Relaxed structures from a DFT study of 1,3-dimethylimidazol-2-ylidene adsorbed on Ru(0001), with a quarter layer of O in hcp hollows (2×2)

They can include metastable forms and reference structures, such as a clean host or a free molecule. Learned potentials proposed many of the starting structures, and made any amorphous part.

A slab (C5H8N2O4Ru64), relaxed in r2SCAN+rVV10 with the first 32 atoms held:
83
Lattice="10.788 0 0 -5.394 9.3427 0 0 0 28" pbc="T T F"
Ru 0 1.557 5
Ru 2.697 1.557 5
Ru 5.394 1.557 5
Ru 8.091 1.557 5
Ru -1.349 3.893 5
Ru 1.349 3.893 5
Ru 4.045 3.893 5
Ru 6.743 3.893 5
Ru -2.697 6.229 5
Ru 0 6.229 5
Ru 2.697 6.229 5
Ru 5.394 6.229 5
Ru -4.045 8.564 5
Ru -1.349 8.564 5
Ru 1.349 8.564 5
Ru 4.045 8.564 5
Ru 1.349 0.779 7.126
Ru 4.045 0.779 7.126
Ru 6.743 0.779 7.126
Ru 9.44 0.779 7.126
Ru 0 3.114 7.126
Ru 2.697 3.114 7.126
Ru 5.394 3.114 7.126
Ru 8.091 3.114 7.126
Ru -1.349 5.45 7.126
Ru 1.349 5.45 7.126
Ru 4.045 5.45 7.126
Ru 6.743 5.45 7.126
Ru -2.697 7.786 7.126
Ru 0 7.786 7.126
Ru 2.697 7.786 7.126
Ru 5.394 7.786 7.126
Ru 0.001 1.554 9.219
Ru 5.408 1.557 9.22
Ru -2.692 6.215 9.213
Ru -0.006 6.217 9.24
Ru 2.705 6.237 9.235
Ru 5.413 6.214 9.24
Ru 1.371 8.568 9.242
Ru 4.029 8.575 9.241
Ru 2.7 1.547 9.302
Ru 8.098 1.507 9.272
Ru -1.32 3.896 9.254
Ru 1.333 3.881 9.258
Ru 4.069 3.877 9.257
Ru 6.718 3.902 9.251
Ru -4.024 8.573 9.291
Ru -1.362 8.573 9.289
Ru 2.7 3.138 11.331
Ru 8.09 3.105 11.254
Ru -0.04 3.171 11.336
Ru 5.433 3.176 11.337
Ru -1.297 5.396 11.331
Ru 1.285 5.442 11.296
Ru 4.122 5.438 11.293
Ru 6.698 5.401 11.332
Ru 0.028 7.78 11.258
Ru 5.37 7.78 11.257
Ru 1.432 0.724 11.382
Ru 3.971 0.727 11.377
Ru 6.837 0.737 11.366
Ru 9.357 0.745 11.366
Ru -2.696 7.866 11.372
Ru 2.696 7.758 11.515
O 0.004 1.545 12.507
O 5.407 1.549 12.502
O -2.692 6.213 12.517
C 2.697 4.833 13.329
N 1.538 5.67 13.418
N 3.861 5.666 13.414
C 1.979 7.066 13.433
C 3.422 7.063 13.429
O 2.696 3.596 13.53
H 4.03 7.717 14.044
H -0.415 5.817 14.14
H 5.811 5.81 14.143
H 1.377 7.72 14.052
H 0.302 4.194 14.222
H 5.09 4.188 14.223
C 4.901 5.25 14.364
C 0.492 5.256 14.364
H 0.826 5.449 15.388
H 4.565 5.443 15.388

A slab (C5H8N2O4Ru64), relaxed in r2SCAN+rVV10 with the first 32 atoms held:
83
Lattice="10.788 0 0 -5.394 9.3427 0 0 0 28" pbc="T T F"
Ru 0 1.557 5
Ru 2.697 1.557 5
Ru 5.394 1.557 5
Ru 8.091 1.557 5
Ru -1.349 3.893 5
Ru 1.349 3.893 5
Ru 4.045 3.893 5
Ru 6.743 3.893 5
Ru -2.697 6.229 5
Ru 0 6.229 5
Ru 2.697 6.229 5
Ru 5.394 6.229 5
Ru -4.045 8.564 5
Ru -1.349 8.564 5
Ru 1.349 8.564 5
Ru 4.045 8.564 5
Ru 1.349 0.779 7.126
Ru 4.045 0.779 7.126
Ru 6.743 0.779 7.126
Ru 9.44 0.779 7.126
Ru 0 3.114 7.126
Ru 2.697 3.114 7.126
Ru 5.394 3.114 7.126
Ru 8.091 3.114 7.126
Ru -1.349 5.45 7.126
Ru 1.349 5.45 7.126
Ru 4.045 5.45 7.126
Ru 6.743 5.45 7.126
Ru -2.697 7.786 7.126
Ru 0 7.786 7.126
Ru 2.697 7.786 7.126
Ru 5.394 7.786 7.126
Ru 2.72 1.547 9.235
Ru 5.397 1.55 9.216
Ru 0.004 1.55 9.236
Ru -1.351 3.907 9.243
Ru 1.355 3.91 9.233
Ru -2.683 6.231 9.214
Ru 2.703 6.226 9.215
Ru -4.025 8.547 9.242
Ru 8.099 1.539 9.262
Ru 4.042 3.891 9.302
Ru 6.727 3.898 9.281
Ru 0.013 6.203 9.258
Ru 5.395 6.205 9.284
Ru -1.367 8.582 9.255
Ru 1.388 8.58 9.268
Ru 4.033 8.572 9.26
Ru 1.403 0.724 11.294
Ru 4.013 0.721 11.335
Ru 8.106 3.11 11.263
Ru -0.016 3.178 11.293
Ru -1.27 5.433 11.332
Ru 1.288 5.456 11.334
Ru 0.006 7.79 11.255
Ru 5.401 7.799 11.263
Ru -2.672 7.851 11.334
Ru 6.836 0.729 11.359
Ru 9.421 0.77 11.368
Ru 5.4 3.204 11.381
Ru 4.134 5.406 11.386
Ru 6.671 5.407 11.372
Ru 2.7 7.88 11.358
Ru 2.659 3.088 11.468
O 5.434 1.541 12.504
O -2.683 6.228 12.513
O 2.714 6.261 12.507
C 0.182 1.656 13.279
N 1.494 1.072 13.404
C 2.471 2.158 13.423
N 0.328 3.085 13.401
C 1.756 3.391 13.42
O 9.903 1.039 13.544
H 3.385 1.961 13.969
H 2.04 4.285 13.961
H -1.569 3.411 14.205
H -0.51 4.837 14.157
H -4.563 8.608 14.208
H -2.799 8.814 14.157
C -0.552 3.767 14.359
C -3.747 9.312 14.361
H 1.623 0.359 15.383
H -0.227 3.55 15.381

A slab (C5H8N2O4Ru64), relaxed in r2SCAN+rVV10 with the first 32 atoms held:
83
Lattice="10.788 0 0 -5.394 9.3427 0 0 0 28" pbc="T T F"
Ru 0 1.557 5
Ru 2.697 1.557 5
Ru 5.394 1.557 5
Ru 8.091 1.557 5
Ru -1.349 3.893 5
Ru 1.349 3.893 5
Ru 4.045 3.893 5
Ru 6.743 3.893 5
Ru -2.697 6.229 5
Ru 0 6.229 5
Ru 2.697 6.229 5
Ru 5.394 6.229 5
Ru -4.045 8.564 5
Ru -1.349 8.564 5
Ru 1.349 8.564 5
Ru 4.045 8.564 5
Ru 1.349 0.779 7.126
Ru 4.045 0.779 7.126
Ru 6.743 0.779 7.126
Ru 9.44 0.779 7.126
Ru 0 3.114 7.126
Ru 2.697 3.114 7.126
Ru 5.394 3.114 7.126
Ru 8.091 3.114 7.126
Ru -1.349 5.45 7.126
Ru 1.349 5.45 7.126
Ru 4.045 5.45 7.126
Ru 6.743 5.45 7.126
Ru -2.697 7.786 7.126
Ru 0 7.786 7.126
Ru 2.697 7.786 7.126
Ru 5.394 7.786 7.126
Ru 0.016 1.554 9.224
Ru 5.391 1.554 9.223
Ru -2.692 6.231 9.219
Ru 2.703 6.226 9.212
Ru 2.703 1.519 9.255
Ru 8.097 1.525 9.263
Ru -1.314 3.897 9.26
Ru 1.321 3.913 9.26
Ru 4.075 3.908 9.263
Ru 6.713 3.904 9.258
Ru 0.006 6.204 9.272
Ru 5.401 6.203 9.271
Ru -4.01 8.563 9.27
Ru -1.381 8.571 9.266
Ru 1.379 8.574 9.268
Ru 4.019 8.578 9.267
Ru 2.695 3.119 11.248
Ru 6.832 0.738 11.349
Ru 9.358 0.742 11.348
Ru 1.428 0.769 11.339
Ru 3.975 0.773 11.339
Ru 8.09 3.115 11.251
Ru -1.264 5.375 11.345
Ru 6.664 5.378 11.346
Ru -0.002 7.793 11.281
Ru 5.393 7.79 11.282
Ru 0.005 3.205 11.363
Ru 5.388 3.205 11.363
Ru 1.28 5.407 11.357
Ru 4.121 5.402 11.358
Ru 2.697 7.877 11.357
Ru -2.698 7.871 11.583
O -0.006 1.555 12.509
O 5.411 1.556 12.509
O -2.69 6.021 12.527
O 2.703 6.238 12.512
H -0.132 7.305 13.347
H 5.513 7.309 13.348
C -2.704 8.285 13.606
H 0.157 9.085 13.688
H 5.225 9.089 13.689
C -0.24 8.146 14.071
C 5.621 8.15 14.071
N -3.776 8.276 14.452
N -1.631 8.274 14.452
H 0.338 7.839 14.942
H 5.043 7.843 14.942
C -3.379 8.295 15.771
C -2.029 8.293 15.771
H -4.087 8.308 16.579
H -1.32 8.305 16.579

A slab (C5H8N2O4Ru64), relaxed in r2SCAN+rVV10 with the first 32 atoms held:
83
Lattice="10.788 0 0 -5.394 9.3427 0 0 0 28" pbc="T T F"
Ru 0 1.557 5
Ru 2.697 1.557 5
Ru 5.394 1.557 5
Ru 8.091 1.557 5
Ru -1.349 3.893 5
Ru 1.349 3.893 5
Ru 4.045 3.893 5
Ru 6.743 3.893 5
Ru -2.697 6.229 5
Ru 0 6.229 5
Ru 2.697 6.229 5
Ru 5.394 6.229 5
Ru -4.045 8.564 5
Ru -1.349 8.564 5
Ru 1.349 8.564 5
Ru 4.045 8.564 5
Ru 1.349 0.779 7.126
Ru 4.045 0.779 7.126
Ru 6.743 0.779 7.126
Ru 9.44 0.779 7.126
Ru 0 3.114 7.126
Ru 2.697 3.114 7.126
Ru 5.394 3.114 7.126
Ru 8.091 3.114 7.126
Ru -1.349 5.45 7.126
Ru 1.349 5.45 7.126
Ru 4.045 5.45 7.126
Ru 6.743 5.45 7.126
Ru -2.697 7.786 7.126
Ru 0 7.786 7.126
Ru 2.697 7.786 7.126
Ru 5.394 7.786 7.126
Ru 5.403 1.55 9.21
Ru -0.002 1.559 9.215
Ru -2.686 6.225 9.21
Ru -0.009 6.215 9.239
Ru 2.704 6.225 9.249
Ru 1.356 8.578 9.239
Ru 2.704 1.537 9.28
Ru 8.093 1.53 9.265
Ru -1.324 3.905 9.265
Ru 1.335 3.884 9.255
Ru 4.063 3.899 9.25
Ru 6.714 3.909 9.263
Ru 5.397 6.211 9.25
Ru -4.024 8.568 9.28
Ru -1.344 8.562 9.294
Ru 4.047 8.581 9.255
Ru 6.814 0.771 11.338
Ru 9.37 0.764 11.34
Ru 2.706 3.149 11.269
Ru 8.086 3.117 11.257
Ru -0.022 3.182 11.339
Ru -1.306 5.392 11.338
Ru 1.323 5.411 11.317
Ru 4.089 5.425 11.3
Ru 2.718 7.827 11.317
Ru 5.369 7.761 11.269
Ru 1.421 0.737 11.37
Ru 3.962 0.74 11.375
Ru 5.387 3.217 11.355
Ru 6.651 5.405 11.355
Ru 0.035 7.766 11.44
Ru -2.705 7.878 11.375
O 0.004 1.555 12.515
O 5.386 1.591 12.498
O -2.73 6.219 12.498
C 0.134 6.886 13.406
C 0.85 8.121 13.405
N 1.119 5.808 13.518
N 2.275 7.801 13.517
C 2.386 6.405 13.802
H -0.807 6.721 13.918
H 0.527 9.019 13.918
H 8.417 0.341 14.017
H -0.145 4.224 14.018
H 1.585 3.928 14.303
O 3.344 5.849 14.273
H 4.14 8.33 14.3
C 0.786 4.662 14.378
C 3.106 8.658 14.377
H 0.679 4.995 15.414
H 2.765 8.585 15.414

A slab (O4Ru64), relaxed in r2SCAN+rVV10 with the first 32 atoms held:
68
Lattice="10.788 0 0 -5.394 9.3427 0 0 0 24" pbc="T T F"
Ru 0 1.557 5
Ru 2.697 1.557 5
Ru 5.394 1.557 5
Ru 8.091 1.557 5
Ru -1.349 3.893 5
Ru 1.349 3.893 5
Ru 4.045 3.893 5
Ru 6.743 3.893 5
Ru -2.697 6.229 5
Ru 0 6.229 5
Ru 2.697 6.229 5
Ru 5.394 6.229 5
Ru -4.045 8.564 5
Ru -1.349 8.564 5
Ru 1.349 8.564 5
Ru 4.045 8.564 5
Ru 1.349 0.779 7.126
Ru 4.045 0.779 7.126
Ru 6.743 0.779 7.126
Ru 9.44 0.779 7.126
Ru 0 3.114 7.126
Ru 2.697 3.114 7.126
Ru 5.394 3.114 7.126
Ru 8.091 3.114 7.126
Ru -1.349 5.45 7.126
Ru 1.349 5.45 7.126
Ru 4.045 5.45 7.126
Ru 6.743 5.45 7.126
Ru -2.697 7.786 7.126
Ru 0 7.786 7.126
Ru 2.697 7.786 7.126
Ru 5.394 7.786 7.126
Ru 0.009 1.555 9.216
Ru 5.399 1.557 9.215
Ru 1.328 3.9 9.248
Ru 4.07 3.896 9.248
Ru -2.692 6.215 9.215
Ru -0.008 6.217 9.24
Ru 5.41 6.215 9.239
Ru 2.697 1.534 9.266
Ru 8.095 1.532 9.271
Ru -1.319 3.912 9.276
Ru 6.717 3.916 9.271
Ru 2.703 6.224 9.252
Ru -4.03 8.575 9.278
Ru -1.36 8.577 9.273
Ru 1.361 8.568 9.259
Ru 4.037 8.571 9.257
Ru 8.09 3.123 11.27
Ru 2.703 3.203 11.306
Ru 0.05 7.756 11.271
Ru 2.695 7.843 11.3
Ru 5.347 7.755 11.272
Ru 1.429 0.732 11.369
Ru 3.97 0.739 11.363
Ru 6.828 0.723 11.356
Ru 9.362 0.729 11.354
Ru -0.033 3.163 11.358
Ru 5.423 3.169 11.355
Ru -1.236 5.39 11.363
Ru 1.347 5.421 11.386
Ru 4.06 5.409 11.383
Ru 6.639 5.396 11.362
Ru -2.695 7.872 11.357
O -0.003 1.53 12.495
O 5.411 1.536 12.49
O -2.691 6.215 12.453
O 2.695 4.686 12.697

A slab (C5H8N2O4Ru64), relaxed in rev-vdW-DF2 with the first 32 atoms held:
83
Lattice="10.8452 0 0 -5.4226 9.3922 0 0 0 28.1484" pbc="T T F"
Ru 0 1.565 5.027
Ru 2.711 1.565 5.027
Ru 5.423 1.565 5.027
Ru 8.134 1.565 5.027
Ru -1.356 3.914 5.027
Ru 1.356 3.914 5.027
Ru 4.066 3.914 5.027
Ru 6.779 3.914 5.027
Ru -2.711 6.262 5.027
Ru 0 6.262 5.027
Ru 2.711 6.262 5.027
Ru 5.423 6.262 5.027
Ru -4.066 8.609 5.027
Ru -1.356 8.609 5.027
Ru 1.356 8.609 5.027
Ru 4.066 8.609 5.027
Ru 1.356 0.783 7.164
Ru 4.066 0.783 7.164
Ru 6.779 0.783 7.164
Ru 9.49 0.783 7.164
Ru 0 3.131 7.164
Ru 2.711 3.131 7.164
Ru 5.423 3.131 7.164
Ru 8.134 3.131 7.164
Ru -1.356 5.479 7.164
Ru 1.356 5.479 7.164
Ru 4.066 5.479 7.164
Ru 6.779 5.479 7.164
Ru -2.711 7.827 7.164
Ru 0 7.827 7.164
Ru 2.711 7.827 7.164
Ru 5.423 7.827 7.164
Ru 8.14 1.518 9.317
Ru 0.001 1.562 9.268
Ru 2.713 1.558 9.349
Ru 5.436 1.564 9.27
Ru -1.329 3.917 9.302
Ru 1.341 3.902 9.307
Ru 4.088 3.899 9.305
Ru 6.755 3.921 9.299
Ru -2.706 6.249 9.262
Ru 5.44 6.249 9.287
Ru -0.007 6.252 9.288
Ru 2.719 6.269 9.285
Ru -4.048 8.618 9.338
Ru -1.367 8.618 9.336
Ru 1.375 8.613 9.291
Ru 4.052 8.619 9.291
Ru 8.133 3.123 11.316
Ru 0.025 7.822 11.321
Ru 5.401 7.822 11.32
Ru 1.437 0.729 11.441
Ru 3.994 0.733 11.435
Ru 6.871 0.741 11.425
Ru 9.409 0.751 11.425
Ru -0.042 3.185 11.396
Ru 2.714 3.156 11.394
Ru 5.462 3.191 11.397
Ru -1.306 5.427 11.391
Ru 6.735 5.432 11.392
Ru 1.29 5.473 11.358
Ru 4.145 5.469 11.355
Ru -2.711 7.905 11.431
Ru 2.709 7.799 11.561
O 0.004 1.553 12.574
O 5.436 1.556 12.567
O -2.706 6.248 12.584
C 2.709 4.867 13.36
N 1.543 5.711 13.479
N 3.881 5.706 13.473
C 1.991 7.107 13.494
C 3.438 7.104 13.489
O 2.709 3.62 13.58
H 1.386 7.772 14.113
H 4.048 7.768 14.104
H 5.825 5.85 14.248
H -0.404 5.859 14.246
H 0.321 4.223 14.311
H 5.096 4.216 14.313
C 0.515 5.293 14.449
C 4.904 5.287 14.449
H 0.875 5.487 15.474
H 4.541 5.483 15.472

A slab (C5H8N2O4Ru64), relaxed in vdW-DF2 with the first 32 atoms held:
83
Lattice="11.1785 0 0 -5.5893 9.6809 0 0 0 29.0136" pbc="T T F"
Ru 0 1.613 5.181
Ru 2.795 1.613 5.181
Ru 5.589 1.613 5.181
Ru 8.384 1.613 5.181
Ru -1.398 4.034 5.181
Ru 1.398 4.034 5.181
Ru 4.191 4.034 5.181
Ru 6.987 4.034 5.181
Ru -2.795 6.455 5.181
Ru 0 6.455 5.181
Ru 2.795 6.455 5.181
Ru 5.589 6.455 5.181
Ru -4.191 8.874 5.181
Ru -1.398 8.874 5.181
Ru 1.398 8.874 5.181
Ru 4.191 8.874 5.181
Ru 1.398 0.807 7.384
Ru 4.191 0.807 7.384
Ru 6.987 0.807 7.384
Ru 9.782 0.807 7.384
Ru 0 3.227 7.384
Ru 2.795 3.227 7.384
Ru 5.589 3.227 7.384
Ru 8.384 3.227 7.384
Ru -1.398 5.647 7.384
Ru 1.398 5.647 7.384
Ru 4.191 5.647 7.384
Ru 6.987 5.647 7.384
Ru -2.795 8.068 7.384
Ru 0 8.068 7.384
Ru 2.795 8.068 7.384
Ru 5.589 8.068 7.384
Ru 0.001 1.614 9.541
Ru 5.603 1.616 9.543
Ru -2.79 6.444 9.537
Ru 2.797 1.596 9.624
Ru 8.39 1.56 9.606
Ru -1.363 4.041 9.598
Ru 1.376 4.035 9.604
Ru 4.219 4.031 9.603
Ru 6.955 4.048 9.592
Ru 0.001 6.433 9.582
Ru 5.598 6.43 9.581
Ru 2.802 6.461 9.592
Ru -4.166 8.882 9.62
Ru -1.418 8.884 9.617
Ru 1.422 8.881 9.572
Ru 4.172 8.889 9.57
Ru 0.025 8.062 11.647
Ru 5.564 8.062 11.647
Ru 2.795 3.249 11.682
Ru 8.38 3.221 11.656
Ru 1.352 5.625 11.732
Ru 4.247 5.619 11.733
Ru 1.493 0.751 11.791
Ru 4.105 0.755 11.786
Ru 7.095 0.756 11.773
Ru 9.686 0.768 11.772
Ru -0.021 3.317 11.768
Ru 5.606 3.322 11.768
Ru -1.321 5.588 11.751
Ru 6.918 5.594 11.751
Ru -2.796 8.168 11.787
Ru 2.792 8.053 11.931
O 0 1.603 12.909
O 5.609 1.607 12.9
O -2.789 6.441 12.916
C 2.084 7.521 13.98
C 3.521 7.514 13.975
N 1.639 6.125 14.143
N 3.956 6.115 14.139
C 2.794 5.331 14.472
H 1.488 8.266 14.491
H 4.126 8.256 14.48
H -0.407 6.426 14.565
H 6.003 6.401 14.566
O 2.79 4.207 14.931
H 0.209 4.806 14.956
H 5.374 4.787 14.959
C 0.43 5.869 14.982
C 5.161 5.852 14.982
H 0.619 6.185 16.012
H 4.971 6.172 16.011

A slab (O4Ru64), relaxed in vdW-DF2 with the first 32 atoms held:
68
Lattice="11.1785 0 0 -5.5893 9.6809 0 0 0 29.0136" pbc="T T F"
Ru 0 1.613 5.181
Ru 2.795 1.613 5.181
Ru 5.589 1.613 5.181
Ru 8.384 1.613 5.181
Ru -1.398 4.034 5.181
Ru 1.398 4.034 5.181
Ru 4.191 4.034 5.181
Ru 6.987 4.034 5.181
Ru -2.795 6.455 5.181
Ru 0 6.455 5.181
Ru 2.795 6.455 5.181
Ru 5.589 6.455 5.181
Ru -4.191 8.874 5.181
Ru -1.398 8.874 5.181
Ru 1.398 8.874 5.181
Ru 4.191 8.874 5.181
Ru 1.398 0.807 7.384
Ru 4.191 0.807 7.384
Ru 6.987 0.807 7.384
Ru 9.782 0.807 7.384
Ru 0 3.227 7.384
Ru 2.795 3.227 7.384
Ru 5.589 3.227 7.384
Ru 8.384 3.227 7.384
Ru -1.398 5.647 7.384
Ru 1.398 5.647 7.384
Ru 4.191 5.647 7.384
Ru 6.987 5.647 7.384
Ru -2.795 8.068 7.384
Ru 0 8.068 7.384
Ru 2.795 8.068 7.384
Ru 5.589 8.068 7.384
Ru 0.008 1.611 9.542
Ru 5.593 1.613 9.541
Ru -2.79 6.442 9.542
Ru 2.795 1.588 9.603
Ru 8.388 1.583 9.609
Ru 1.375 4.04 9.582
Ru 4.217 4.037 9.582
Ru -1.364 4.055 9.612
Ru 6.957 4.059 9.604
Ru -0.01 6.439 9.574
Ru 2.8 6.449 9.586
Ru 5.604 6.438 9.574
Ru -4.176 8.887 9.618
Ru -1.41 8.89 9.613
Ru 1.409 8.879 9.59
Ru 4.184 8.883 9.588
Ru 8.381 3.236 11.669
Ru 2.8 3.313 11.721
Ru 0.059 8.03 11.674
Ru 5.531 8.031 11.675
Ru 2.793 8.135 11.705
Ru 7.087 0.739 11.773
Ru 9.69 0.747 11.772
Ru 1.491 0.755 11.784
Ru 4.102 0.764 11.778
Ru -0.038 3.287 11.771
Ru 5.622 3.294 11.768
Ru -1.264 5.58 11.781
Ru 1.368 5.623 11.812
Ru 4.234 5.608 11.808
Ru 6.863 5.587 11.779
Ru -2.793 8.166 11.771
O -0.006 1.586 12.902
O 5.611 1.593 12.895
O -2.788 6.436 12.855
O 2.792 4.876 13.109
